Relaxed structures: amorphous SiO2/HfO2 with an oxide layer of 75% Na and 25% Zr

Each slab has the added oxide between SiO2 below and HfO2 above. Learned potentials melted, quenched and relaxed it. DFT then relaxed only its middle, for up to 12 steps.

A slab (Hf24Na6O103Si24Zr2), relaxed in r2SCAN:
159
Lattice="10.5 0 0 0 10.5 0 0 0 28" pbc="T T F"
O 7.792 6.409 5.197
O 9.318 0.576 5.31
O 6.5 4.325 5.35
O 5.131 6.697 5.305
O 0.735 9.336 5.334
O 4.4 3.028 5.387
O 9.634 3.344 5.481
O 7.236 1.981 5.635
O 1.735 3.892 5.572
O 2.828 7.731 5.594
O 10.344 5.91 5.688
Si 6.416 5.857 5.771
Si 8.843 1.992 5.971
Si 5.953 2.95 5.952
O 9.013 8.357 5.95
Si 9.833 9.723 6.047
Si 0.259 4.372 6.091
Si 9.035 6.769 6.152
Si 2.049 9.017 6.192
Si 3.193 3.701 6.3
O 2.794 10.474 6.299
Si 3.943 6.858 6.407
O 3.531 5.275 6.781
O 3.059 2.506 7.422
O 6.294 5.914 7.401
O 9.304 1.963 7.54
O 5.747 2.725 7.541
O 4.352 7.884 7.644
O 9.842 10.011 7.647
Si 2.815 0.906 7.652
O 0.318 4.396 7.719
O 8.743 6.346 7.725
O 1.593 8.544 7.674
O 1.346 0.961 8.343
Si 10.226 0.905 8.374
O 3.918 0.04 8.537
Si 7.461 5.685 8.503
O 7.516 4.09 8.82
Si 4.189 8.938 8.91
Si 6.274 3.069 9.01
Si 1.503 7.921 9.148
Si 0.555 4.896 9.239
O 1.393 6.313 9.199
O 6.934 1.825 9.8
O 5.005 3.612 9.836
O 2.936 8.352 9.83
O 5.5 8.811 9.837
O 9.73 1 9.883
O 0.272 8.656 9.878
O 1.357 3.684 9.954
O 7.455 6.351 9.993
O 9.733 5.168 10.114
O 8.074 9.199 10.244
Si 9.505 8.78 10.866
Si 6.605 9.175 10.966
Si 8.66 5.938 11.072
Si 6.845 1.595 11.399
Si 4.576 3.553 11.43
Si 9.82 1.048 11.478
Si 1.6 3.176 11.489
O 6.25 0.12 11.59
O 3.154 2.684 11.582
O 9.383 7.345 11.588
O 0.642 1.86 11.897
Na 3.531 6.901 11.893
O 9.929 9.957 11.964
O 8.384 1.631 12.054
O 5.818 2.626 12.089
O 4.43 4.961 12.067
O 8.22 5.103 12.338
O 6.676 8.238 12.262
O 1.134 4.34 12.463
Na 0.326 8.224 13.557
O 4.558 7.94 13.69
O 2.068 6.763 13.847
Si 6.159 8.136 13.832
Na 4.778 4.873 14.207
Zr 0.982 5.057 14.33
Zr 8.231 5.421 14.391
O 9.914 6.442 14.409
O 6.765 6.758 14.374
Na 8.106 2.192 14.473
Na 2.541 1.548 14.839
O 9.792 3.858 14.912
O 2.64 3.962 14.911
O 6.726 3.996 14.922
O 6.514 9.345 14.855
Hf 3.249 7.618 15.143
O 2.609 9.558 15.276
O 3.983 5.968 16.266
O 1 5.21 16.617
O 8.282 5.217 16.676
O 1.521 7.679 16.695
O 7.991 7.78 16.748
Na 9.901 8.895 16.724
O 8.128 2.629 16.808
O 1.201 2.697 16.787
O 4.667 3.144 16.845
Hf 6.586 4.015 16.873
Hf 2.846 4.232 16.896
O 4.54 8.434 16.86
Hf 6.646 9.205 16.911
Hf 9.908 3.888 17.014
O 8.328 10.366 17.177
Hf 2.486 9.394 17.281
O 0.77 10.319 17.716
O 3.188 0.677 17.815
O 6.054 0.441 17.994
O 6.184 5.597 18.114
Hf 4.549 6.849 18.222
Hf 7.983 1.363 18.333
Hf 1.025 6.566 18.334
Hf 8.163 6.63 18.299
Hf 1.282 1.561 18.384
Hf 4.677 1.836 18.399
O 2.874 5.591 18.498
O 9.886 5.282 18.558
O 9.874 2.453 18.712
O 2.881 2.931 18.842
O 6.482 2.864 18.807
O 9.893 7.842 18.799
O 6.393 8.078 18.776
O 2.872 8.151 18.877
O 1.14 1.613 20.474
O 4.638 1.614 20.474
O 8.139 1.615 20.476
O 1.14 6.864 20.466
O 4.641 6.865 20.466
O 8.142 6.865 20.467
O 1.14 4.14 20.664
O 4.637 4.14 20.661
O 8.139 4.141 20.663
O 1.14 9.392 20.663
O 4.645 9.393 20.663
O 8.143 9.394 20.66
Hf 2.892 8.277 20.946
Hf 6.393 8.277 20.947
Hf 9.89 8.276 20.949
Hf 2.888 3.022 20.956
Hf 6.388 3.025 20.953
Hf 9.889 3.025 20.955
Hf 4.639 5.613 22.049
Hf 1.141 0.36 22.058
Hf 4.643 0.36 22.057
Hf 8.142 0.361 22.057
Hf 1.141 5.612 22.051
Hf 8.14 5.613 22.051
O 2.888 1.653 22.432
O 6.385 1.657 22.43
O 9.892 1.655 22.43
O 2.889 6.905 22.419
O 6.39 6.908 22.421
O 9.893 6.906 22.423
O 2.891 4.463 22.481
O 6.388 4.467 22.475
O 9.889 4.465 22.478
O 2.893 9.711 22.477
O 6.395 9.713 22.479
O 9.889 9.712 22.482

A slab (Hf24Na6O103Si24Zr2), relaxed in r2SCAN:
159
Lattice="10.5 0 0 0 10.5 0 0 0 29" pbc="T T F"
O 3.676 7.601 5.498
O 3.082 10.198 5.632
O 5.307 5.463 5.713
O 2.122 2.226 5.795
O 2.661 4.949 5.788
O 0.123 4.007 5.99
O 5.762 9.239 6.005
Si 3.829 6.07 6.095
O 0.396 0.261 6.223
O 7.866 4.524 6.247
O 7.292 7.121 6.238
Si 4.127 9.036 6.177
O 8.884 2.026 6.348
O 8.358 9.813 6.302
Si 1.979 0.696 6.37
Si 1.704 3.715 6.351
Si 6.698 5.622 6.594
Si 9.169 3.607 6.672
Si 7.172 8.71 6.671
Si 9.377 0.523 6.8
O 3.804 6.419 7.678
O 4.008 9.13 7.794
O 2.336 0.606 7.965
O 1.901 3.538 7.954
O 6.119 5.39 8.146
O 9.402 3.874 8.257
O 7.287 8.563 8.305
O 9.405 0.626 8.427
O 8.967 6.445 8.541
Si 3.455 10.267 8.789
Si 4.685 5.792 8.869
Si 9.754 5.168 9.162
O 0.86 5.498 9.214
Si 8.414 7.812 9.215
O 4.608 0.813 9.312
Si 1.998 4.318 9.335
O 3.564 4.747 9.522
O 9.643 8.858 9.601
Si 9.723 10.489 9.879
O 5.119 6.685 10.125
O 2.892 9.429 10.055
O 0.639 0.662 10.291
O 1.361 3.344 10.442
O 7.723 7.468 10.617
O 9.302 4.95 10.705
Si 4.498 1.177 10.903
O 8.688 0.327 11.104
Si 1.389 1.858 11.114
O 2.982 1.617 11.196
O 5.519 2.388 11.236
Si 3.268 9.309 11.65
Si 4.787 6.648 11.702
O 4.617 10.281 11.78
O 3.625 7.718 11.967
O 4.321 5.192 12.204
Si 7.562 7.535 12.204
O 7.668 3.744 12.303
Si 8.933 4.796 12.28
O 0.711 1.955 12.54
Si 6.455 2.689 12.54
Na 1.264 7.32 12.527
O 6.06 7.088 12.593
O 2.063 9.497 12.617
Si 8.18 0.15 12.665
O 8.52 6.343 12.815
O 7.725 9.04 12.769
O 6.903 1.177 12.928
O 10.105 4.387 13.285
Na 0.554 10.411 13.627
O 5.536 3.375 13.71
Si 4.314 4.474 13.671
O 9.065 0.43 13.918
O 2.915 3.741 13.876
Hf 1.092 3.126 14.145
O 1.549 6.667 14.613
O 4.524 5.631 14.799
O 1.446 1.356 15.077
Na 6.533 9.836 15.135
Na 10.135 5.817 15.439
Zr 3.153 7.057 15.437
O 3.842 9.026 15.698
Na 9.61 1.186 15.856
O 0.453 3.745 15.907
Na 6.438 5.914 15.943
O 0.636 9.324 15.895
O 8.307 8.653 15.982
Zr 2.443 0.007 16.144
Si 9.802 8.877 16.662
O 3.166 1.516 17.335
O 3.074 6.902 17.398
O 6.015 7.331 17.654
O 9.673 7.593 17.674
O 9.334 10.111 17.672
O 6.089 2.111 17.804
O 9.362 2.269 17.763
O 6.026 4.591 17.757
O 5.981 9.84 17.773
Hf 0.536 3.564 17.902
O 2.536 4.264 17.895
O 9.36 4.842 17.879
O 2.522 9.609 17.957
Hf 4.305 8.535 18.139
Hf 7.63 8.575 18.102
Hf 4.307 3.188 18.177
Hf 7.716 3.335 18.335
O 0.947 1.889 19.023
Hf 2.503 0.594 19.347
Hf 6.042 0.719 19.338
Hf 9.636 0.766 19.328
Hf 2.563 5.912 19.27
Hf 6.025 5.956 19.326
Hf 9.746 6.233 19.353
O 1.019 7.085 19.444
O 7.813 7.097 19.458
O 4.247 1.88 19.649
O 4.287 7.133 19.593
O 7.79 1.853 19.688
O 0.702 4.614 19.733
O 7.757 9.832 19.736
O 4.353 4.571 19.756
O 4.331 9.838 19.767
O 7.625 4.581 19.86
O 0.73 10.063 19.874
O 6.029 0.524 21.445
O 9.52 0.523 21.447
O 2.529 0.521 21.45
O 2.531 5.773 21.454
O 6.033 5.775 21.456
O 9.522 5.774 21.458
O 2.534 3.244 21.643
O 6.03 3.247 21.648
O 9.529 3.247 21.646
O 2.532 8.494 21.646
O 6.035 8.493 21.649
O 9.531 8.493 21.646
Hf 0.782 4.361 21.935
Hf 4.282 4.36 21.937
Hf 7.78 4.364 21.94
Hf 0.781 9.609 21.931
Hf 4.284 9.608 21.93
Hf 7.782 9.61 21.93
Hf 2.531 1.771 23.033
Hf 6.03 1.769 23.033
Hf 9.528 1.773 23.032
Hf 2.533 7.023 23.038
Hf 6.034 7.023 23.043
Hf 9.531 7.024 23.042
O 0.774 0.476 23.403
O 4.284 0.474 23.403
O 7.777 0.477 23.404
O 0.783 5.726 23.41
O 4.282 5.726 23.412
O 7.779 5.727 23.42
O 0.782 2.917 23.455
O 4.279 2.916 23.462
O 7.78 2.919 23.462
O 0.782 8.169 23.46
O 4.282 8.168 23.46
O 7.784 8.171 23.465

A slab (Hf24Na6O103Si24Zr2), relaxed in r2SCAN:
159
Lattice="10.5 0 0 0 10.5 0 0 0 29" pbc="T T F"
O 2.317 4.683 5.476
O 10.159 4.002 5.638
O 4.77 3.497 5.669
O 4.715 6.122 5.746
O 7.372 3.883 6.028
Si 3.841 4.795 6.068
O 1.594 2.268 6.249
Si 1.159 3.825 6.264
O 6.919 7.622 6.28
O 6.469 1.469 6.501
O 2.811 0.039 6.622
Si 6.066 3.047 6.552
Si 8.874 3.632 6.589
O 8.157 9.908 6.622
Si 5.41 7.195 6.756
O 4.389 8.449 6.824
O 8.982 2.022 6.883
O 9.612 7.793 7.036
Si 7.846 0.887 7.179
Si 8.081 8.376 7.164
Si 2.26 1.358 7.398
Si 3.17 9.232 7.515
O 3.602 4.779 7.667
O 1.856 8.238 7.682
O 1.033 4.197 7.851
O 8.996 4.578 7.912
O 5.712 3.369 8.124
O 3.384 2.216 8.21
Si 0.318 7.854 8.157
O 5.585 6.609 8.271
O 1.217 0.791 8.501
Si 4.162 3.597 8.609
O 7.567 8.204 8.723
O 7.768 0.681 8.764
Si 10.361 4.846 8.765
O 0.245 6.421 8.931
O 3.718 9.927 8.891
O 10.392 9.069 9.133
Si 6.264 7.655 9.435
Si 0.603 10.401 9.699
O 5.844 9.22 9.82
Si 6.709 0.122 9.934
Na 7.859 3.645 9.879
O 5.816 1.441 10.202
O 4.245 3.633 10.215
O 10.139 4.236 10.191
Si 3.368 10.097 10.53
O 10.095 0.732 10.642
O 1.754 9.757 10.627
O 6.571 6.683 10.666
O 3.374 1.2 10.878
Si 4.625 2.231 11.057
O 7.644 10.361 11.219
O 3.989 9.265 11.72
Si 8.966 0.564 11.783
O 7.692 4.742 12.02
Na 0.634 5.082 11.971
Si 7.129 6.313 12.155
O 8.609 2.091 12.258
Na 2.132 8.209 12.29
O 8.288 7.42 12.527
O 4.985 2.49 12.551
O 9.461 9.972 12.922
Si 8.432 3.57 12.97
O 5.875 6.362 13.154
Na 3.995 0.558 13.319
Si 9.269 8.379 13.434
O 9.845 4.164 13.489
O 0.224 7.671 13.498
O 2.757 6.509 13.909
Na 5.443 3.929 14.109
O 7.636 3.446 14.37
Zr 4.638 7.054 14.596
O 2.311 0.583 14.763
Na 10.477 0.776 14.803
O 8.645 8.561 14.925
Zr 1.403 7.137 15.185
O 3.256 8.585 15.328
O 7.916 6.092 15.426
O 6.096 8.265 15.429
Hf 9.137 4.401 15.465
O 4.898 5.522 15.731
Si 7.578 7.628 15.741
Si 2.334 9.877 15.749
O 0.407 5.53 15.795
O 0.822 9.097 15.805
O 9.93 2.557 16.115
O 1.968 7.099 17.44
O 7.523 7.87 17.363
O 2.319 10.189 17.368
O 4.262 3.464 17.528
O 9.183 4.628 17.453
O 4.723 0.292 17.574
Si 0.008 2.282 17.604
O 6.805 3.694 17.58
O 7.226 0.367 17.703
O 10.375 0.6 17.743
Hf 5.404 5.228 17.673
O 9.988 7.38 17.746
O 1.185 3.461 17.811
O 4.852 7.263 17.761
Hf 5.809 9.074 17.942
Hf 0.416 5.591 17.992
Hf 0.544 9.107 17.95
Hf 5.726 1.98 18.077
O 9.477 2.43 18.902
Hf 3.22 0.252 19.146
Hf 8.552 0.519 19.124
Hf 2.908 3.561 19.102
Hf 8.188 4.065 19.112
Hf 3.245 7.217 19.084
O 4.139 5.34 19.219
Hf 8.459 7.387 19.16
O 6.917 5.71 19.335
O 9.485 9.229 19.296
O 4.291 9.025 19.38
O 4.342 1.97 19.521
O 1.739 5.472 19.548
O 1.828 1.829 19.594
O 7.067 2.089 19.632
O 9.529 5.633 19.589
O 6.952 8.94 19.598
O 1.747 8.971 19.555
O 2.893 0.271 21.233
O 8.145 0.265 21.241
O 2.891 3.773 21.238
O 8.142 3.77 21.241
O 2.887 7.28 21.235
O 8.139 7.269 21.24
O 0.368 0.272 21.428
O 5.619 0.271 21.434
O 0.366 3.773 21.429
O 5.619 3.772 21.435
O 0.363 7.274 21.429
O 5.614 7.272 21.432
Hf 1.484 2.022 21.719
Hf 6.734 2.021 21.727
Hf 1.48 5.525 21.72
Hf 6.731 5.523 21.726
Hf 1.483 9.023 21.717
Hf 6.732 9.021 21.725
Hf 4.146 0.27 22.819
Hf 9.401 0.269 22.821
Hf 4.147 3.771 22.822
Hf 9.399 3.77 22.822
Hf 4.144 7.273 22.82
Hf 9.396 7.271 22.822
O 0.048 2.02 23.242
O 2.855 2.024 23.19
O 5.295 2.021 23.247
O 8.107 2.023 23.196
O 0.045 5.522 23.244
O 2.851 5.527 23.191
O 5.292 5.522 23.248
O 8.105 5.523 23.195
O 0.047 9.022 23.244
O 2.854 9.028 23.191
O 5.294 9.019 23.247
O 8.105 9.02 23.198

A slab (Hf24Na6O103Si24Zr2), relaxed in r2SCAN:
159
Lattice="10.5 0 0 0 10.5 0 0 0 29" pbc="T T F"
O 1.498 8.148 5.477
O 4.139 8.991 5.607
O 9.318 9.075 5.579
O 6.758 9.815 5.846
O 3.448 6.298 5.897
Si 2.994 7.885 6.08
Si 0.307 8.926 6.268
O 0.81 10.486 6.371
Si 5.265 9.789 6.533
Si 8.231 9.89 6.505
O 5.073 0.924 6.707
O 8.931 0.849 6.896
O 4.364 3.748 6.937
O 0.397 2.699 7.149
Si 3.603 5.219 7.157
Si 0.012 1.104 7.26
Si 4.455 2.186 7.544
O 2.082 4.79 7.588
O 2.952 1.601 7.743
O 2.825 8.132 7.688
O 10.45 8.149 7.686
O 5.263 8.869 7.91
O 8.076 9.159 7.938
Si 1.056 3.74 8.258
O 4.382 6.175 8.265
O 8.307 6.559 8.357
Si 4.171 7.804 8.546
Si 9.045 8.014 8.516
O 0.596 0.721 8.758
O 5.297 2.321 8.943
Si 2.056 1.378 9.076
O 6.665 4.502 9.058
O 10.365 4.466 9.064
O 1.762 2.916 9.501
Si 7.581 5.744 9.595
Si 6.093 3.313 9.94
Na 1.336 8.696 9.875
O 2.763 0.314 9.991
O 3.865 7.984 10.12
O 9.291 8.569 10.059
Na 5.037 0.302 10.262
O 0.669 6.626 10.429
O 6.603 6.737 10.414
O 7.388 2.542 10.479
Si 10.358 5.31 10.466
O 8.718 5.341 10.672
O 8.612 0.434 11.123
O 5.064 3.825 11.052
Si 8.781 9.331 11.414
Na 0.155 1.901 11.544
O 0.264 4.249 11.709
Si 7.598 1.568 11.759
O 3.395 1.928 11.795
Si 3.889 8.106 11.761
O 7.387 8.681 11.901
Si 6.746 7.135 12.012
O 4.026 9.706 12.002
Si 4.069 3.338 12.246
O 6.201 1.005 12.255
O 2.877 4.442 12.348
O 1.497 10.433 12.29
Si 3.055 0.467 12.44
O 5.202 7.495 12.434
O 2.653 7.479 12.553
O 9.772 9.313 12.679
Si 1.369 4.389 12.912
O 8.213 2.392 13.018
O 7.367 6.204 13.077
Na 8.845 4.682 13.286
Na 5.902 9.612 13.473
Si 0.572 9.821 13.514
O 4.872 3.312 13.62
O 1.014 5.769 13.683
O 1.142 3.012 13.755
O 3.322 0.654 13.987
Si 1.913 7.12 13.987
Zr 6.473 2.268 14.302
O 1.018 8.458 14.256
O 0.377 0.569 14.519
O 5.843 0.615 15.087
Si 0.846 2.056 15.094
O 2.799 6.809 15.284
Na 4.934 5.373 15.422
O 10.085 2.673 15.847
O 6.415 3.438 15.802
Zr 3.961 0.544 15.909
O 2.175 2.014 16.066
O 2.996 9.412 16.053
Hf 2.512 7.834 17.119
O 0.659 6.841 17.337
O 4.504 1.934 17.449
O 4.597 7.257 17.461
O 5.03 9.948 17.496
O 7.933 1.895 17.598
O 4.417 4.475 17.553
O 7.945 7.123 17.588
O 1.016 4.093 17.675
O 8.018 4.407 17.651
O 0.928 9.332 17.651
O 8.056 9.591 17.656
Hf 6.293 3.112 17.849
Hf 9.599 3.119 17.756
Hf 2.823 3.187 17.855
Hf 9.691 8.216 18.013
Hf 6.289 8.357 18.016
O 10.046 1.482 18.877
O 2.58 1.547 18.976
O 2.635 6.786 18.986
Hf 4.534 0.47 19.138
Hf 8.043 0.494 19.073
Hf 0.928 5.628 19.074
Hf 4.46 5.827 19.091
Hf 1.108 0.126 19.174
Hf 7.953 5.732 19.151
O 6.23 1.612 19.344
O 6.209 6.895 19.436
O 6.221 4.366 19.524
O 9.739 6.838 19.459
O 2.791 4.315 19.587
O 9.73 4.296 19.566
O 9.75 9.545 19.625
O 2.879 9.61 19.599
O 6.287 9.583 19.635
O 4.507 0.229 21.249
O 1.024 5.486 21.249
O 1.022 0.236 21.254
O 8.027 0.231 21.254
O 4.524 5.482 21.252
O 8.005 5.485 21.254
O 4.516 2.953 21.435
O 8.012 2.958 21.442
O 1.022 8.209 21.441
O 4.52 8.205 21.443
O 1.018 2.963 21.452
O 8.024 8.209 21.451
Hf 2.77 4.076 21.733
Hf 6.262 4.078 21.737
Hf 9.765 4.074 21.734
Hf 2.771 9.326 21.735
Hf 6.27 9.32 21.733
Hf 9.774 9.328 21.74
Hf 1.018 1.49 22.838
Hf 4.514 1.489 22.83
Hf 8.015 1.492 22.832
Hf 1.022 6.742 22.832
Hf 4.519 6.738 22.836
Hf 8.018 6.738 22.838
O 2.766 0.198 23.21
O 6.265 0.198 23.196
O 9.772 0.2 23.212
O 2.772 5.449 23.204
O 6.264 5.446 23.215
O 9.767 5.448 23.2
O 2.772 2.64 23.261
O 6.262 2.639 23.261
O 9.76 2.639 23.26
O 2.769 7.89 23.262
O 6.269 7.888 23.263
O 9.774 7.888 23.264

A slab (Hf24Na6O103Si24Zr2), relaxed in r2SCAN:
159
Lattice="10.5 0 0 0 10.5 0 0 0 28" pbc="T T F"
O 9.98 6.447 5.02
O 8.835 9.25 5.041
O 8.344 1.584 5.448
O 1.002 4.284 5.366
Si 9.176 7.733 5.659
O 4.013 0.08 5.822
O 3.7 4.014 5.784
O 8.813 4.104 5.762
O 5.351 8.254 5.815
O 2.123 1.965 5.887
Si 10.143 5.045 5.861
O 7.734 7.048 5.851
Si 8.335 0.041 5.97
O 6.27 3.27 6.032
Si 2.203 3.553 6.192
O 1.362 9.98 6.246
Si 7.845 2.907 6.283
O 6.756 10.362 6.309
O 5.545 5.747 6.402
Si 5.262 9.753 6.438
Si 2.582 0.539 6.474
Si 6.294 7.138 6.532
Si 5.084 4.227 6.6
O 10.095 8.07 6.955
O 9.394 0.018 7.225
Si 0.196 9.522 7.311
O 10.331 5.324 7.463
O 1.98 3.914 7.78
O 7.871 2.614 7.898
O 4.989 9.603 8.025
O 2.798 0.661 8.074
O 6.611 7.559 8.079
O 4.756 4.007 8.17
Si 0.583 4.335 8.51
O 10.26 2.956 8.682
O 0.914 9.46 8.76
Si 5.706 8.559 9.012
Na 9.146 6.89 9.201
Si 8.821 2.492 9.262
O 4.571 7.541 9.386
Si 2.119 10.408 9.361
Si 4.309 3.873 9.758
O 0.321 5.063 9.873
O 2.308 6.616 9.989
O 9.376 1.265 10.208
O 5.271 2.674 10.21
O 6.553 9.256 10.178
O 1.48 1.022 10.288
O 7.867 3.284 10.309
O 2.8 3.534 10.324
O 3.095 9.556 10.303
O 4.597 5.287 10.537
Si 3.826 6.708 10.497
Si 0.986 6.187 10.853
O 10.394 7.27 11.039
Si 6.586 2.677 11.147
Si 0.202 1.351 11.215
O 6.878 1.115 11.486
Si 6.465 10.031 11.665
O 0.624 2.847 11.776
Si 2.054 3.68 11.806
O 3.888 7.588 11.872
Si 3.508 9.234 11.862
O 1.593 5.242 12.048
Na 9.529 8.83 12.126
O 4.905 10.003 12.104
O 6.279 3.642 12.379
O 10.477 0.379 12.452
O 7.455 9.383 12.701
O 2.441 9.516 12.973
O 2.985 3.307 13.05
Na 8.271 1.03 13.445
Si 6.561 3.381 14.033
Na 3.591 6.757 13.967
O 0.213 8.25 14.053
O 8.102 3.112 14.22
Na 10.11 3.917 14.239
O 5.609 2.003 14.313
Hf 0.928 10.197 14.271
Na 7.982 8.432 14.703
Zr 3.836 2.706 14.786
O 5.576 4.474 14.833
O 9.605 0.241 14.948
O 2.301 1.164 14.935
O 9.52 6.031 14.852
O 1.815 6.144 14.878
Si 0.377 6.903 14.916
O 1.117 9.587 16.267
O 3.656 4.34 16.381
O 0.446 4.513 16.643
O 4.003 6.905 16.606
O 7.346 7.016 16.556
O 0.398 7.146 16.604
O 7.35 9.735 16.553
O 4.095 9.793 16.649
O 7.405 1.746 16.725
O 4.116 1.833 16.67
O 7.471 4.52 16.686
Hf 9.094 0.59 16.841
Hf 5.725 5.627 16.794
O 0.448 1.629 16.872
Hf 2.168 5.709 16.924
Zr 9.117 5.687 16.945
Hf 2.352 0.54 16.955
Hf 5.763 0.434 17.098
Hf 4.027 8.348 18.136
Hf 7.472 8.334 18.124
Hf 0.615 8.5 18.129
O 9.351 9.519 18.104
Hf 0.422 3.143 18.195
Hf 7.458 3.14 18.194
Hf 3.889 3.17 18.237
O 5.591 4.297 18.277
O 2.205 4.319 18.459
O 9.196 4.268 18.461
O 2.209 7.035 18.529
O 5.765 9.511 18.528
O 2.289 9.576 18.489
O 2.308 1.781 18.626
O 9.147 1.78 18.639
O 5.736 6.977 18.552
O 9.158 7.017 18.575
O 5.708 1.764 18.663
O 0.467 2.906 20.28
O 3.965 2.904 20.284
O 7.47 2.909 20.286
O 0.472 8.155 20.293
O 3.981 8.158 20.291
O 7.476 8.16 20.296
O 0.472 0.381 20.475
O 3.972 0.382 20.481
O 7.472 0.385 20.487
O 0.472 5.634 20.479
O 3.972 5.635 20.479
O 7.471 5.635 20.486
Hf 2.221 1.499 20.765
Hf 5.721 1.5 20.772
Hf 9.223 1.5 20.768
Hf 2.222 6.75 20.773
Hf 5.723 6.752 20.778
Hf 9.223 6.754 20.779
Hf 0.469 4.164 21.863
Hf 3.968 4.165 21.865
Hf 7.47 4.165 21.87
Hf 0.474 9.418 21.871
Hf 3.973 9.416 21.873
Hf 7.473 9.418 21.877
O 2.218 2.875 22.234
O 5.719 2.875 22.239
O 9.221 2.876 22.237
O 2.225 8.126 22.242
O 5.724 8.128 22.247
O 2.22 0.068 22.296
O 5.72 0.068 22.301
O 9.227 0.069 22.298
O 2.22 5.314 22.294
O 5.717 5.314 22.301
O 9.223 5.315 22.298
O 9.224 8.127 22.25

A slab (Hf24Na6O103Si24Zr2), relaxed in r2SCAN:
159
Lattice="10.5 0 0 0 10.5 0 0 0 28" pbc="T T F"
O 6.786 10.088 5.02
O 1.712 0.873 5.149
O 9.535 0.22 5.226
O 4.285 0.281 5.214
O 4.627 8.132 5.28
O 4.343 5.45 5.527
O 7.779 2.079 5.58
O 3.583 2.873 5.572
O 2.183 6.984 5.595
Si 5.308 9.598 5.631
Si 8.001 0.454 5.758
Si 3.167 1.306 5.781
O 9.868 6.897 5.905
Si 0.483 0.132 5.96
Si 3.774 6.914 5.991
O 8.024 4.979 6.171
O 0.832 9.074 6.234
Si 4.42 4.039 6.355
Si 0.841 7.464 6.383
Si 7.532 3.424 6.504
O 5.934 3.531 6.562
Si 8.569 6.41 6.794
O 7.524 7.674 7.036
O 5.565 9.463 7.228
O 7.997 10.326 7.288
O 0.487 0.898 7.407
O 3.092 1.121 7.386
O 3.866 6.94 7.636
Si 7.041 9.083 7.79
O 8.294 2.97 7.855
O 3.903 4.361 7.869
O 1.005 6.893 7.907
O 9.058 6.115 8.304
Si 1.804 0.98 8.352
Si 3.947 5.738 8.742
O 9.771 8.726 8.8
Si 10.217 7.129 8.934
O 1.446 10.143 9.241
Si 8.468 2.222 9.337
O 9.512 0.95 9.367
O 5.41 5.81 9.429
O 7.002 8.828 9.355
O 1.909 2.152 9.455
Na 4.734 1.053 9.6
Si 10.299 10.042 9.619
O 2.828 5.86 9.875
O 7.102 1.534 9.986
Na 2.558 8.287 10.045
O 4.493 9.352 10.12
O 8.923 3.385 10.34
O 0.26 7.037 10.42
Si 5.915 8.903 10.592
Si 5.79 5.89 11.013
Si 2.002 2.291 11.105
O 7.186 5.171 11.24
O 10.305 9.787 11.207
O 2.133 3.857 11.418
Si 2.86 5.281 11.442
O 5.937 7.467 11.418
O 3.442 1.641 11.47
Si 7.106 0.976 11.588
O 6.643 9.92 11.639
Si 8.538 4.307 11.654
O 4.455 5.326 11.798
O 0.741 1.62 11.854
O 9.835 5.236 11.859
Si 0.232 6.558 12.034
O 8.61 1.02 12.144
O 1.885 6.283 12.235
Si 10.132 0.482 12.321
O 5.92 1.825 12.256
Si 4.39 1.75 12.854
O 8.209 3.505 12.954
O 10.334 7.582 13.133
O 4.143 0.36 13.615
O 4.011 3.033 13.696
Na 5.655 8.07 13.664
O 10.397 10.441 13.805
Na 1.691 8.572 14.018
O 3.59 5.538 14.878
Hf 8.219 3.819 14.982
O 6.416 4.64 15.033
Na 9.234 7.088 15.023
O 3.808 8.494 14.963
O 9.661 4.998 15.094
O 8.301 1.765 15.196
Hf 4.643 3.935 15.433
O 6.341 9.418 15.389
Hf 4.593 10.381 15.474
Hf 9.831 0.725 15.608
O 0.722 2.073 15.608
Na 1.25 4.612 15.637
O 5.477 1.797 15.833
Zr 3.797 6.939 16.293
O 3.112 3.223 16.849
O 1.927 6.988 16.844
O 3.148 0.183 16.891
O 7.976 7.322 16.95
O 8.196 3.401 17.113
O 8.308 10.422 17.075
Hf 1.748 1.776 17.342
Hf 6.878 1.803 17.343
O 4.638 5.244 17.276
Zr 6.762 8.893 17.268
O 0.319 0.239 17.442
O 4.815 8.386 17.56
O 5.803 0.145 18.101
O 0.537 2.905 18.379
O 5.686 2.919 18.394
O 10.377 5.641 18.458
Hf 3.981 3.851 18.597
Hf 8.82 6.9 18.702
Hf 1.464 6.97 18.74
O 10.374 8.335 18.747
Hf 3.913 10.19 18.713
Hf 9.291 3.663 18.75
Hf 9.418 10.228 18.783
O 2.965 1.59 19.124
O 8.349 1.668 19.13
O 2.62 8.698 19.236
O 7.877 8.792 19.193
O 7.945 5.205 19.286
O 2.612 5.319 19.253
O 3.991 3.476 20.877
O 9.242 3.472 20.874
O 3.992 6.975 20.876
O 9.241 6.971 20.874
O 3.991 10.473 20.876
O 9.241 10.471 20.875
O 1.463 3.472 21.073
O 6.714 3.471 21.071
O 1.464 6.974 21.071
O 6.712 6.971 21.07
O 1.463 10.474 21.072
O 6.712 10.472 21.07
Hf 2.575 1.723 21.36
Hf 7.826 1.722 21.356
Hf 2.576 5.225 21.36
Hf 7.827 5.222 21.357
Hf 2.577 8.724 21.359
Hf 7.826 8.722 21.357
Hf 5.241 3.472 22.462
Hf 10.489 3.471 22.46
Hf 5.239 6.971 22.46
Hf 10.488 6.971 22.46
Hf 5.24 10.471 22.461
Hf 10.49 10.471 22.461
O 3.942 1.725 22.835
O 9.191 1.724 22.832
O 3.942 5.228 22.836
O 9.192 5.223 22.833
O 3.943 8.725 22.835
O 9.192 8.722 22.832
O 1.134 1.721 22.884
O 6.384 1.721 22.883
O 1.133 5.222 22.882
O 6.384 5.221 22.882
O 1.134 8.722 22.884
O 6.385 8.721 22.88
